Relaxed structures from a DFT study of interstitial W inside the layer in free-standing monolayer 2H-WTe2

They can include metastable forms and reference structures, such as a clean host or a free molecule. Learned potentials proposed many of the starting structures, and made any amorphous part.

A slab (Te72W37, charge -2, net moment 2 μB), relaxed in HSE06:
109
Lattice="21.1208 0 0 -10.5604 18.2912 0 0 0 20" pbc="T T F"
Te 5.238 5.14 8.143
Te 1.761 5.228 8.094
Te 8.729 11.186 8.143
Te -6.806 14.112 8.067
Te 6.914 14.152 8.094
Te -8.582 17.149 8.106
Te -5.064 17.13 8.068
Te 10.538 2.041 8.193
Te 14.049 2.041 8.217
Te 17.535 2.07 8.158
Te -1.758 5.122 8.215
Te 8.76 5.079 8.213
Te 12.286 5.101 8.218
Te 15.818 5.104 8.217
Te -3.519 8.129 8.199
Te 7.034 8.133 8.214
Te 14.062 8.145 8.192
Te -0.008 8.161 8.201
Te 3.509 8.163 8.21
Te 10.542 8.166 8.213
Te -5.208 11.113 8.175
Te -1.712 11.153 8.183
Te 1.761 11.178 8.186
Te 5.246 11.171 8.211
Te -3.397 14.156 8.241
Te 0.046 14.198 8.184
Te 3.489 14.218 8.2
Te -1.668 17.245 8.175
Te 1.761 17.275 8.199
Te 5.246 17.252 8.215
Te 3.47 1.951 8.326
Te 6.976 1.978 8.292
Te -0.058 2.101 8.275
Te 12.335 11.261 8.291
Te 10.604 14.31 8.326
Te 8.713 17.291 8.275
W 10.577 0.011 10
W 17.477 0.112 10
W 1.522 0.758 10
W 8.802 3.042 10
W 12.28 3.055 10
W 15.822 3.059 10
W 19.202 3.101 10
W 5.233 3.224 10
W 1.695 3.404 10
W -3.524 6.132 10
W 0.051 6.15 10
W 3.492 6.129 10
W 6.981 6.093 10
W 10.513 6.124 10
W 14.055 6.13 10
W 12.327 9.147 10
W 15.839 9.126 10
W -1.761 9.157 10
W 1.744 9.178 10
W 5.27 9.151 10
W 8.774 9.2 10
W -3.457 12.091 10
W 10.386 12.147 10
W -6.841 12.237 10
W 0.024 12.18 10
W 3.483 12.193 10
W 7 12.203 10
W -8.284 15.129 10
W 8.46 15.123 10
W -5.193 15.192 10
W -1.639 15.24 10
W 1.751 15.238 10
W 5.26 15.171 10
W 10.666 16.594 9.999
W -6.685 17.9 10
W -3.457 18.097 10
W 3.488 18.278 10
Te 3.47 1.951 11.674
Te 6.976 1.978 11.709
Te -0.058 2.101 11.725
Te 12.336 11.261 11.709
Te 10.604 14.31 11.674
Te 8.713 17.292 11.725
Te 10.538 2.041 11.808
Te 14.049 2.041 11.784
Te 17.535 2.07 11.842
Te -1.758 5.122 11.786
Te 8.76 5.079 11.788
Te 12.286 5.101 11.782
Te 15.818 5.104 11.783
Te -3.519 8.129 11.802
Te 7.034 8.133 11.786
Te 14.062 8.145 11.808
Te -0.008 8.161 11.8
Te 3.509 8.163 11.79
Te 10.542 8.166 11.787
Te -5.208 11.113 11.825
Te -1.712 11.153 11.817
Te 1.761 11.178 11.815
Te 5.246 11.171 11.789
Te -3.397 14.156 11.759
Te 0.046 14.198 11.817
Te 3.489 14.218 11.801
Te -1.668 17.245 11.825
Te 1.761 17.275 11.802
Te 5.246 17.253 11.785
Te 5.238 5.139 11.857
Te 1.761 5.228 11.906
Te 8.729 11.186 11.858
Te -6.807 14.112 11.933
Te 6.914 14.152 11.906
Te -8.583 17.149 11.894
Te -5.064 17.129 11.933

A slab (Te72W37, charge +1, net moment 1 μB), relaxed in HSE06:
109
Lattice="21.1208 0 0 -10.5604 18.2912 0 0 0 20" pbc="T T F"
Te 1.763 5.247 8.086
Te -6.849 14.114 8.096
Te 6.898 14.141 8.086
Te -8.587 17.152 8.127
Te -5.087 17.166 8.096
Te 7.026 2.019 8.2
Te 10.556 2.044 8.194
Te 14.061 2.033 8.211
Te 17.571 2.049 8.198
Te -0.052 2.149 8.229
Te 5.259 5.081 8.207
Te 8.788 5.079 8.217
Te 12.31 5.087 8.193
Te 15.83 5.098 8.21
Te -1.754 5.159 8.188
Te -3.522 8.132 8.184
Te 7.044 8.128 8.186
Te 10.556 8.141 8.217
Te 14.068 8.128 8.195
Te -0.009 8.179 8.202
Te 3.526 8.157 8.21
Te -5.248 11.127 8.214
Te -1.737 11.169 8.191
Te 1.757 11.18 8.181
Te 5.26 11.159 8.21
Te 8.79 11.197 8.207
Te 12.325 11.197 8.201
Te -3.431 14.175 8.191
Te 0.019 14.211 8.191
Te 3.473 14.21 8.202
Te 5.216 17.231 8.188
Te -1.7 17.272 8.214
Te 1.758 17.275 8.184
Te 8.674 17.261 8.229
Te 3.438 1.982 8.304
Te 10.563 14.323 8.304
W 10.601 0.019 9.999
W 17.452 0.025 10
W 1.472 0.794 10
W 5.285 3.05 10
W 8.785 3.025 9.999
W 12.3 3.064 10
W 15.825 3.058 10
W 19.266 3.165 10
W 1.661 3.425 10
W -3.518 6.13 10
W 3.491 6.115 10
W 7.018 6.112 10
W 10.563 6.096 10
W 14.057 6.108 10
W 0.043 6.157 10
W 5.3 9.134 10
W 15.845 9.102 10
W -1.781 9.159 10
W 1.755 9.181 10
W 8.776 9.157 10
W 12.333 9.171 10
W -7.003 12.185 10
W -3.478 12.167 10
W 0.017 12.185 10
W 3.487 12.181 10
W 7.01 12.211 10
W 10.562 12.189 10
W -8.394 15.099 10
W 8.424 15.139 10
W -5.182 15.186 10
W -1.715 15.22 10
W 5.25 15.176 10
W 1.737 15.254 10
W 10.609 16.619 10
W -6.713 18.012 10
W -3.493 18.264 9.999
W 3.493 18.273 10
Te 3.438 1.982 11.695
Te 10.563 14.323 11.696
Te 7.026 2.019 11.799
Te 10.556 2.044 11.805
Te 14.061 2.033 11.789
Te 17.571 2.05 11.802
Te -0.052 2.149 11.771
Te 5.259 5.08 11.793
Te 8.788 5.079 11.783
Te 12.31 5.087 11.806
Te 15.83 5.098 11.789
Te -1.754 5.159 11.811
Te -3.522 8.132 11.815
Te 7.044 8.128 11.814
Te 10.556 8.141 11.783
Te 14.068 8.128 11.805
Te -0.009 8.179 11.798
Te 3.526 8.157 11.789
Te -5.247 11.127 11.786
Te -1.737 11.17 11.808
Te 1.757 11.18 11.818
Te 5.26 11.159 11.79
Te 8.79 11.197 11.793
Te 12.325 11.197 11.799
Te -3.431 14.175 11.808
Te 0.019 14.211 11.808
Te 3.472 14.21 11.797
Te 5.216 17.231 11.812
Te -1.7 17.272 11.785
Te 1.757 17.276 11.815
Te 8.673 17.261 11.771
Te 1.763 5.247 11.914
Te -6.849 14.114 11.903
Te 6.897 14.141 11.914
Te -8.587 17.152 11.872
Te -5.087 17.166 11.903

A slab (Te72W37, charge -1, net moment 1 μB), relaxed in HSE06:
109
Lattice="21.1208 0 0 -10.5604 18.2912 0 0 0 20" pbc="T T F"
Te 17.533 2.077 8.148
Te 1.764 5.238 8.09
Te -6.837 14.088 8.085
Te 6.926 14.165 8.087
Te -8.564 17.141 8.12
Te -5.071 17.116 8.083
Te 10.537 2.031 8.197
Te 14.048 2.036 8.214
Te -1.757 5.126 8.218
Te 5.243 5.142 8.156
Te 8.759 5.069 8.216
Te 12.288 5.081 8.199
Te 15.821 5.1 8.226
Te -3.516 8.127 8.176
Te 7.044 8.14 8.198
Te 10.55 8.137 8.221
Te 14.068 8.122 8.197
Te -0.007 8.172 8.208
Te 3.52 8.174 8.211
Te -5.236 11.114 8.217
Te -1.722 11.158 8.19
Te 1.77 11.186 8.18
Te 5.271 11.181 8.219
Te 8.796 11.207 8.2
Te 12.328 11.189 8.206
Te -3.405 14.16 8.211
Te 0.043 14.199 8.193
Te 3.492 14.222 8.195
Te -1.669 17.24 8.177
Te 1.765 17.273 8.19
Te 5.254 17.257 8.226
Te 3.46 1.959 8.318
Te 6.972 1.972 8.282
Te -0.058 2.112 8.273
Te 10.586 14.321 8.311
Te 8.723 17.321 8.258
W 17.5 0.129 10
W 1.513 0.768 10
W 8.79 3.029 10
W 15.823 3.047 10
W 12.282 3.057 10
W 19.193 3.098 10
W 5.234 3.207 10
W 1.694 3.415 10
W 3.488 6.138 10
W 6.993 6.115 10
W 10.533 6.092 10
W 14.034 6.108 10
W -3.519 6.151 10
W 0.056 6.152 10
W 15.855 9.09 10
W -1.784 9.153 10
W 1.756 9.195 10
W 5.295 9.151 10
W 8.783 9.178 10
W 12.333 9.163 10
W -3.459 12.142 10
W -6.992 12.171 10
W 0.03 12.175 10
W 3.491 12.203 10
W 7.033 12.23 10
W 10.563 12.181 10
W -8.355 15.084 10
W -5.192 15.146 10
W -1.668 15.23 10
W 1.759 15.246 10
W 5.267 15.163 10
W 8.449 15.167 10
W 10.651 16.613 10
W -6.688 17.93 10
W -3.457 18.102 10
W 0.024 18.288 10
W 3.481 18.278 10
Te 3.46 1.959 11.682
Te 6.972 1.972 11.718
Te -0.058 2.112 11.727
Te 10.586 14.321 11.689
Te 8.723 17.321 11.743
Te 10.537 2.031 11.803
Te 14.048 2.036 11.786
Te -1.757 5.126 11.782
Te 5.243 5.142 11.843
Te 8.759 5.069 11.784
Te 12.288 5.081 11.801
Te 15.821 5.1 11.774
Te -3.516 8.127 11.824
Te 7.044 8.14 11.802
Te 10.55 8.137 11.779
Te 14.068 8.122 11.803
Te -0.007 8.172 11.792
Te 3.52 8.173 11.789
Te -5.236 11.114 11.783
Te -1.722 11.158 11.81
Te 1.77 11.186 11.82
Te 5.271 11.181 11.781
Te 8.796 11.207 11.8
Te 12.328 11.189 11.794
Te -3.405 14.16 11.789
Te 0.043 14.199 11.807
Te 3.492 14.222 11.805
Te -1.669 17.24 11.823
Te 1.765 17.273 11.81
Te 5.254 17.256 11.775
Te 17.533 2.077 11.852
Te 1.764 5.238 11.91
Te -6.837 14.088 11.915
Te 6.926 14.165 11.913
Te -8.564 17.141 11.88
Te -5.071 17.116 11.917

A slab (Te72W37, charge -2), relaxed in HSE06:
109
Lattice="21.1208 0 0 -10.5604 18.2912 0 0 0 20" pbc="T T F"
Te 1.742 5.244 8.089
Te -6.865 14.093 8.063
Te 6.893 14.155 8.09
Te -5.081 17.179 8.069
Te 7.005 1.979 8.241
Te 10.538 2.037 8.197
Te 14.038 2.033 8.218
Te 17.52 2.077 8.172
Te -1.775 5.147 8.193
Te 5.238 5.069 8.21
Te 8.768 5.073 8.213
Te 12.29 5.093 8.203
Te 15.815 5.112 8.223
Te -3.524 8.147 8.197
Te 7.036 8.128 8.202
Te 14.061 8.14 8.194
Te -0.017 8.171 8.209
Te 3.518 8.155 8.205
Te 10.547 8.151 8.217
Te -5.224 11.129 8.188
Te -1.722 11.168 8.166
Te 1.756 11.179 8.196
Te 5.257 11.164 8.208
Te 8.79 11.213 8.206
Te 12.342 11.223 8.235
Te 0.029 14.193 8.167
Te 3.476 14.215 8.204
Te -8.559 17.134 8.164
Te -1.688 17.243 8.18
Te 5.218 17.249 8.198
Te 1.743 17.264 8.198
Te 3.402 1.986 8.292
Te -0.099 2.125 8.277
Te -3.453 14.188 8.279
Te 10.541 14.343 8.294
Te 8.675 17.313 8.275
W 10.564 0.005 10
W 17.427 0.094 10
W 1.476 0.778 10
W 5.23 3.042 10
W 8.785 3.031 10
W 12.276 3.063 10
W 15.802 3.064 10
W 19.186 3.156 10
W 1.662 3.421 10
W 0.024 6.148 10
W 3.469 6.13 10
W 7.006 6.099 10
W 10.533 6.104 10
W 14.038 6.126 10
W -3.519 6.152 10
W 5.281 9.141 10
W 15.831 9.129 10
W -1.772 9.186 10
W 1.755 9.17 10
W 8.778 9.171 10
W 12.328 9.161 10
W -3.455 12.088 10
W -6.915 12.199 10
W 0.001 12.189 10
W 3.494 12.188 10
W 6.995 12.215 10
W 10.541 12.228 10
W -8.413 15.027 10
W 8.427 15.143 10
W -5.296 15.238 10
W -1.632 15.241 10
W 1.724 15.225 10
W 5.246 15.184 10
W 10.624 16.617 10
W -6.665 18.063 10
W -3.454 18.158 10
W 3.472 18.262 10
Te 3.402 1.986 11.708
Te -0.099 2.125 11.723
Te -3.453 14.188 11.721
Te 10.541 14.343 11.706
Te 8.674 17.313 11.725
Te 7.005 1.979 11.759
Te 10.538 2.037 11.803
Te 14.038 2.033 11.782
Te 17.52 2.077 11.827
Te -1.775 5.147 11.807
Te 5.238 5.069 11.79
Te 8.768 5.073 11.786
Te 12.29 5.093 11.797
Te 15.815 5.112 11.777
Te -3.524 8.147 11.803
Te 7.036 8.128 11.798
Te 14.061 8.14 11.806
Te -0.017 8.171 11.79
Te 3.518 8.155 11.795
Te 10.547 8.151 11.783
Te -5.224 11.129 11.812
Te -1.722 11.168 11.834
Te 1.756 11.179 11.804
Te 5.257 11.164 11.792
Te 8.79 11.213 11.794
Te 12.342 11.223 11.765
Te 0.029 14.193 11.833
Te 3.476 14.215 11.796
Te -8.559 17.134 11.836
Te -1.688 17.243 11.82
Te 5.218 17.249 11.802
Te 1.743 17.264 11.801
Te 1.742 5.244 11.911
Te -6.865 14.093 11.937
Te 6.893 14.155 11.91
Te -5.081 17.179 11.931

A slab (Te72W37, charge +2, net moment 2 μB), relaxed in rev-vdW-DF2:
109
Lattice="21.2486 0 0 -10.6243 18.4018 0 0 0 20" pbc="T T F"
Te -1.771 5.196 8.133
Te 1.775 5.272 8.055
Te -6.911 14.211 8.071
Te 6.947 14.229 8.055
Te -8.667 17.272 8.105
Te -5.138 17.281 8.071
Te 5.238 17.338 8.134
Te 7.073 2.031 8.178
Te 14.157 2.044 8.192
Te 17.705 2.046 8.196
Te 10.622 2.059 8.169
Te -0.055 2.164 8.19
Te 5.292 5.112 8.185
Te 8.844 5.109 8.196
Te 12.39 5.114 8.176
Te 15.932 5.12 8.193
Te -3.547 8.18 8.172
Te -0.01 8.217 8.198
Te 3.554 8.203 8.187
Te 7.091 8.174 8.165
Te 10.622 8.189 8.197
Te 14.152 8.174 8.168
Te -5.286 11.201 8.197
Te -1.75 11.241 8.166
Te 1.767 11.248 8.164
Te 5.297 11.223 8.188
Te 8.843 11.263 8.185
Te 12.402 11.261 8.178
Te -3.466 14.269 8.178
Te 0.014 14.297 8.166
Te 3.504 14.302 8.197
Te -1.719 17.38 8.196
Te 1.766 17.384 8.172
Te 8.723 17.367 8.19
Te 3.467 2.002 8.29
Te 10.624 14.398 8.291
W 10.657 0.029 10
W 1.454 0.832 10
W 8.843 3.043 10
W 5.327 3.072 10
W 12.378 3.074 10
W 15.935 3.067 10
W -1.832 3.235 10
W 1.669 3.46 10
W -3.519 6.148 10
W 0.017 6.144 10
W 3.506 6.147 10
W 7.061 6.148 10
W 10.628 6.131 10
W 14.15 6.146 10
W -1.798 9.225 10
W 1.78 9.23 10
W 5.338 9.185 10
W 8.83 9.214 10
W 12.412 9.222 10
W 15.928 9.157 10
W -3.502 12.24 10
W 3.521 12.246 10
W -7.057 12.272 10
W 0.01 12.261 10
W 7.054 12.291 10
W 10.628 12.253 10
W -8.458 15.207 10
W 8.463 15.226 10
W -5.243 15.295 10
W -1.727 15.315 10
W 1.738 15.347 10
W 5.312 15.315 10
W 10.631 16.727 10
W -6.773 18.124 10
W -3.532 18.377 10
W 3.54 18.377 10
W 6.907 18.371 10
Te 3.467 2.002 11.71
Te 10.624 14.398 11.709
Te 7.073 2.031 11.822
Te 14.157 2.044 11.807
Te 17.705 2.046 11.804
Te 10.622 2.059 11.831
Te -0.055 2.164 11.81
Te 5.292 5.112 11.815
Te 8.844 5.109 11.804
Te 12.39 5.114 11.824
Te 15.932 5.12 11.807
Te -3.547 8.18 11.828
Te -0.01 8.217 11.802
Te 3.554 8.203 11.813
Te 7.091 8.174 11.835
Te 10.622 8.189 11.803
Te 14.152 8.174 11.831
Te -5.286 11.201 11.803
Te -1.75 11.241 11.834
Te 1.767 11.248 11.835
Te 5.297 11.223 11.812
Te 8.843 11.263 11.815
Te 12.402 11.261 11.822
Te -3.466 14.269 11.821
Te 0.014 14.297 11.833
Te 3.504 14.302 11.802
Te -1.719 17.38 11.804
Te 1.766 17.384 11.827
Te 8.723 17.367 11.81
Te -1.771 5.197 11.867
Te 1.775 5.272 11.945
Te -6.911 14.211 11.929
Te 6.946 14.229 11.945
Te -8.667 17.272 11.894
Te -5.138 17.281 11.929
Te 5.238 17.338 11.866

A slab (Te72W37, charge +1, net moment 1 μB), relaxed in rev-vdW-DF2:
109
Lattice="21.2486 0 0 -10.6243 18.4018 0 0 0 20" pbc="T T F"
Te 1.778 5.274 8.059
Te -6.903 14.206 8.073
Te 6.946 14.225 8.059
Te -8.654 17.264 8.103
Te -5.13 17.278 8.074
Te 7.069 2.03 8.179
Te 14.158 2.045 8.195
Te 10.623 2.055 8.176
Te 17.688 2.056 8.151
Te -0.054 2.153 8.198
Te 5.292 5.111 8.187
Te 8.843 5.108 8.2
Te 12.39 5.115 8.173
Te 15.932 5.118 8.196
Te -1.755 5.179 8.186
Te -3.541 8.176 8.164
Te -0.01 8.23 8.179
Te 3.547 8.205 8.194
Te 7.088 8.176 8.165
Te 10.622 8.189 8.2
Te 14.156 8.174 8.176
Te -5.283 11.196 8.197
Te -1.751 11.239 8.174
Te 1.767 11.248 8.163
Te 5.292 11.228 8.195
Te 8.844 11.263 8.187
Te 12.401 11.264 8.179
Te -3.461 14.266 8.174
Te 0.016 14.299 8.174
Te 3.492 14.296 8.179
Te 5.262 17.333 8.186
Te -1.714 17.379 8.197
Te 1.773 17.381 8.165
Te 8.732 17.371 8.198
Te 3.458 2 8.293
Te 10.622 14.406 8.292
W 10.667 0.017 10
W 17.584 0.054 10
W 1.465 0.805 10
W 8.839 3.041 10
W 5.322 3.069 10
W 12.38 3.081 10
W 15.951 3.058 10
W 19.37 3.146 10
W 1.658 3.45 10
W 3.509 6.146 10
W 10.632 6.13 10
W 14.146 6.14 10
W -3.538 6.164 10
W 0.06 6.2 10
W 7.061 6.15 10
W -1.792 9.212 10
W 1.76 9.235 10
W 5.335 9.187 10
W 8.829 9.211 10
W 12.411 9.226 10
W 15.943 9.155 10
W -3.505 12.244 10
W -7.052 12.265 10
W 0.015 12.26 10
W 3.507 12.26 10
W 7.057 12.29 10
W 10.628 12.258 10
W -8.45 15.201 10
W 5.285 15.25 10
W 8.466 15.24 10
W -5.228 15.286 10
W -1.732 15.316 10
W 1.751 15.348 10
W 10.66 16.729 10
W -6.766 18.12 10
W -3.523 18.377 10
W 3.517 18.384 10
Te 3.458 2 11.708
Te 10.622 14.406 11.708
Te 7.069 2.03 11.821
Te 14.158 2.045 11.805
Te 10.623 2.055 11.824
Te 17.688 2.056 11.849
Te -0.054 2.153 11.802
Te 5.292 5.111 11.813
Te 8.843 5.108 11.801
Te 12.39 5.115 11.828
Te 15.932 5.118 11.805
Te -1.755 5.179 11.814
Te -3.541 8.176 11.836
Te -0.01 8.23 11.822
Te 3.547 8.205 11.806
Te 7.088 8.176 11.835
Te 10.622 8.189 11.801
Te 14.156 8.174 11.824
Te -5.283 11.196 11.803
Te -1.751 11.239 11.826
Te 1.767 11.248 11.837
Te 5.292 11.228 11.805
Te 8.844 11.263 11.813
Te 12.401 11.264 11.821
Te -3.461 14.266 11.827
Te 0.016 14.299 11.826
Te 3.492 14.296 11.821
Te 5.262 17.333 11.814
Te -1.714 17.379 11.803
Te 1.773 17.381 11.836
Te 8.732 17.371 11.802
Te 1.778 5.274 11.941
Te -6.903 14.206 11.927
Te 6.946 14.225 11.941
Te -8.655 17.264 11.897
Te -5.13 17.277 11.927

A slab (Te72W37), relaxed in rev-vdW-DF2:
109
Lattice="21.2486 0 0 -10.6243 18.4018 0 0 0 20" pbc="T T F"
Te 17.634 2.087 8.123
Te 1.766 5.249 8.06
Te -6.885 14.194 8.076
Te 6.961 14.248 8.06
Te -8.612 17.239 8.109
Te -5.11 17.268 8.076
Te 7.068 2.025 8.178
Te -0.084 2.095 8.225
Te 10.618 2.053 8.182
Te 14.138 2.05 8.199
Te -1.768 5.15 8.209
Te 5.287 5.102 8.191
Te 8.838 5.109 8.202
Te 12.379 5.121 8.166
Te 15.918 5.133 8.2
Te -3.538 8.176 8.154
Te -0.013 8.217 8.181
Te 3.542 8.195 8.2
Te 7.084 8.178 8.165
Te 10.619 8.194 8.202
Te 14.156 8.18 8.183
Te -5.273 11.191 8.196
Te -1.743 11.231 8.178
Te 1.774 11.244 8.161
Te 5.298 11.236 8.2
Te 8.849 11.272 8.192
Te 12.405 11.269 8.179
Te -3.447 14.258 8.171
Te 0.027 14.295 8.178
Te 3.502 14.305 8.181
Te -1.703 17.373 8.195
Te 1.775 17.378 8.153
Te 5.281 17.358 8.209
Te 8.769 17.427 8.224
Te 3.455 1.992 8.288
Te 10.626 14.413 8.289
W 10.675 0.005 9.999
W 17.608 0.128 10
W 1.48 0.777 10
W 8.83 3.04 9.999
W 5.32 3.056 10
W 12.366 3.098 10
W 15.925 3.073 10
W 19.317 3.089 10
W 1.648 3.425 10
W 3.499 6.13 10
W 10.628 6.132 10
W 14.124 6.144 10
W -3.549 6.187 10
W 0.064 6.189 10
W 7.056 6.152 10
W -1.796 9.202 10
W 1.756 9.233 10
W 5.334 9.188 10
W 8.824 9.215 10
W 12.407 9.235 10
W 15.957 9.154 10
W -3.497 12.241 10
W -7.039 12.253 10
W 0.026 12.252 10
W 3.506 12.265 10
W 7.065 12.307 10
W 10.638 12.267 10
W -8.441 15.175 10
W -5.207 15.274 10
W -1.725 15.31 10
W 5.296 15.251 10
W 8.482 15.262 10
W 1.757 15.356 10
W 10.691 16.73 10
W -6.738 18.125 10
W -3.506 18.372 10
W 3.492 18.383 10
Te 3.455 1.992 11.712
Te 10.626 14.413 11.712
Te 7.068 2.025 11.821
Te -0.084 2.094 11.776
Te 10.618 2.053 11.817
Te 14.138 2.05 11.8
Te -1.768 5.15 11.792
Te 5.287 5.102 11.808
Te 8.838 5.109 11.797
Te 12.379 5.121 11.833
Te 15.918 5.133 11.8
Te -3.538 8.176 11.847
Te -0.013 8.217 11.819
Te 3.542 8.196 11.8
Te 7.083 8.178 11.835
Te 10.619 8.194 11.798
Te 14.156 8.18 11.818
Te -5.272 11.191 11.804
Te -1.742 11.231 11.822
Te 1.774 11.244 11.839
Te 5.298 11.236 11.799
Te 8.849 11.272 11.808
Te 12.405 11.268 11.822
Te -3.447 14.258 11.829
Te 0.027 14.295 11.821
Te 3.502 14.305 11.819
Te -1.703 17.373 11.804
Te 1.775 17.378 11.846
Te 5.281 17.358 11.791
Te 8.768 17.427 11.777
Te 17.634 2.087 11.878
Te 1.766 5.249 11.94
Te -6.885 14.194 11.925
Te 6.961 14.248 11.94
Te -8.612 17.24 11.891
Te -5.11 17.268 11.924

A slab (Te72W37, charge -1, net moment 1 μB), relaxed in rev-vdW-DF2:
109
Lattice="21.2486 0 0 -10.6243 18.4018 0 0 0 20" pbc="T T F"
Te 17.634 2.086 8.138
Te 1.763 5.254 8.061
Te -6.891 14.19 8.063
Te 6.954 14.247 8.06
Te -8.613 17.241 8.12
Te -5.11 17.278 8.06
Te 7.061 2.014 8.194
Te 14.134 2.048 8.203
Te -0.091 2.106 8.236
Te 10.613 2.051 8.179
Te 5.283 5.1 8.189
Te 8.835 5.107 8.201
Te 12.376 5.123 8.174
Te 15.918 5.137 8.199
Te -1.77 5.16 8.194
Te -3.538 8.183 8.165
Te -0.012 8.215 8.184
Te 3.543 8.196 8.198
Te 7.085 8.178 8.173
Te 10.619 8.2 8.198
Te 14.155 8.186 8.182
Te -5.261 11.194 8.181
Te -1.732 11.231 8.164
Te 1.774 11.243 8.167
Te 5.297 11.234 8.192
Te 8.847 11.278 8.192
Te 12.412 11.284 8.196
Te -3.457 14.263 8.211
Te 0.03 14.286 8.162
Te 3.503 14.303 8.189
Te -1.701 17.362 8.186
Te 1.768 17.374 8.164
Te 5.268 17.355 8.189
Te 8.749 17.423 8.238
Te 3.446 1.993 8.285
Te 10.622 14.426 8.282
W 10.66 0.008 10
W 17.569 0.107 10
W 1.482 0.778 10
W 8.837 3.042 10
W 5.3 3.06 10
W 12.358 3.091 10
W 15.918 3.081 10
W 19.318 3.125 10
W 1.657 3.431 10
W 3.496 6.137 10
W 7.054 6.145 10
W 10.62 6.14 10
W -3.544 6.184 10
W 0.054 6.184 10
W 14.129 6.151 10
W -1.786 9.217 10
W 1.759 9.228 10
W 5.33 9.193 10
W 8.831 9.218 10
W 12.406 9.229 10
W 15.949 9.171 10
W -3.484 12.201 10
W -6.994 12.264 10
W 0.021 12.258 10
W 3.514 12.257 10
W 7.048 12.305 10
W 10.623 12.289 10
W -8.449 15.156 10
W 8.483 15.245 10
W -5.255 15.307 10
W -1.685 15.314 10
W 1.743 15.341 10
W 5.297 15.269 10
W 10.69 16.732 10
W -6.723 18.141 10
W -3.498 18.334 10
W 3.498 18.375 10
Te 3.446 1.993 11.715
Te 10.622 14.426 11.717
Te 7.061 2.014 11.806
Te 14.135 2.048 11.797
Te -0.091 2.106 11.764
Te 10.613 2.051 11.821
Te 5.283 5.1 11.811
Te 8.835 5.107 11.798
Te 12.376 5.123 11.826
Te 15.918 5.137 11.801
Te -1.77 5.16 11.806
Te -3.538 8.183 11.835
Te -0.012 8.215 11.816
Te 3.543 8.196 11.802
Te 7.085 8.178 11.827
Te 10.619 8.2 11.801
Te 14.155 8.186 11.818
Te -5.261 11.194 11.818
Te -1.732 11.231 11.835
Te 1.774 11.243 11.833
Te 5.297 11.234 11.807
Te 8.847 11.279 11.807
Te 12.412 11.284 11.803
Te -3.457 14.263 11.789
Te 0.03 14.286 11.838
Te 3.503 14.303 11.81
Te -1.701 17.362 11.814
Te 1.768 17.374 11.835
Te 5.268 17.355 11.811
Te 8.749 17.423 11.761
Te 17.634 2.086 11.862
Te 1.763 5.254 11.939
Te -6.891 14.19 11.937
Te 6.954 14.247 11.939
Te -8.613 17.241 11.879
Te -5.11 17.278 11.94

A slab (Te72W37, charge -2, net moment 2 μB), relaxed in rev-vdW-DF2:
109
Lattice="21.2486 0 0 -10.6243 18.4018 0 0 0 20" pbc="T T F"
Te -6.879 14.191 8.047
Te -5.105 17.263 8.047
Te 17.639 2.085 8.144
Te 1.76 5.249 8.055
Te 6.959 14.253 8.055
Te -8.611 17.239 8.118
Te 7.052 1.999 8.218
Te 10.613 2.049 8.181
Te 14.138 2.049 8.197
Te -0.082 2.106 8.244
Te 5.273 5.109 8.184
Te 8.827 5.106 8.2
Te 12.374 5.124 8.184
Te 15.919 5.133 8.197
Te -1.769 5.158 8.189
Te -3.534 8.177 8.171
Te -0.006 8.211 8.191
Te 3.542 8.195 8.199
Te 7.084 8.178 8.181
Te 10.616 8.204 8.2
Te 14.156 8.186 8.181
Te -5.254 11.189 8.178
Te -1.725 11.227 8.161
Te 1.775 11.243 8.163
Te 5.298 11.237 8.199
Te 8.835 11.28 8.184
Te 12.419 11.295 8.219
Te -3.448 14.259 8.228
Te 0.039 14.282 8.161
Te 3.511 14.302 8.191
Te -1.692 17.358 8.178
Te 1.776 17.374 8.171
Te 5.273 17.355 8.19
Te 8.759 17.419 8.245
Te 3.451 1.977 8.291
Te 10.637 14.424 8.291
W 10.659 0.003 10
W 17.572 0.102 10
W 1.492 0.769 10
W 8.844 3.046 10
W 5.289 3.087 10
W 12.365 3.082 10
W 15.914 3.08 10
W 19.322 3.134 10
W 1.672 3.434 10
W 3.478 6.138 10
W 7.047 6.138 10
W 10.607 6.144 10
W -3.541 6.173 10
W 0.054 6.171 10
W 14.138 6.153 10
W -1.781 9.218 10
W 1.767 9.236 10
W 5.323 9.194 10
W 8.831 9.229 10
W 12.408 9.219 10
W 15.951 9.17 10
W -3.477 12.179 10
W -6.96 12.285 10
W 0.026 12.253 10
W 3.51 12.254 10
W 7.048 12.321 10
W 10.594 12.277 10
W -8.408 15.163 10
W 8.487 15.236 10
W -5.265 15.308 10
W -1.661 15.324 10
W 1.751 15.336 10
W 5.307 15.269 10
W 10.704 16.724 10
W -6.711 18.102 10
W -3.495 18.288 10
W 3.508 18.382 10
Te 3.451 1.977 11.709
Te 10.637 14.424 11.709
Te 7.052 1.999 11.782
Te 10.613 2.049 11.819
Te 14.138 2.049 11.803
Te -0.082 2.106 11.756
Te 5.273 5.109 11.816
Te 8.827 5.106 11.8
Te 12.374 5.124 11.816
Te 15.919 5.133 11.803
Te -1.769 5.158 11.811
Te -3.534 8.177 11.829
Te -0.006 8.211 11.809
Te 3.542 8.195 11.801
Te 7.084 8.178 11.819
Te 10.616 8.204 11.8
Te 14.156 8.186 11.819
Te -5.254 11.189 11.822
Te -1.725 11.227 11.839
Te 1.775 11.243 11.837
Te 5.298 11.237 11.801
Te 8.835 11.28 11.816
Te 12.419 11.295 11.781
Te -3.448 14.259 11.772
Te 0.039 14.282 11.839
Te 3.511 14.301 11.809
Te -1.692 17.358 11.822
Te 1.776 17.374 11.829
Te 5.273 17.355 11.81
Te 8.759 17.419 11.756
Te 17.639 2.085 11.857
Te 1.76 5.249 11.945
Te 6.959 14.253 11.945
Te -8.611 17.239 11.882
Te -6.879 14.191 11.953
Te -5.105 17.263 11.953
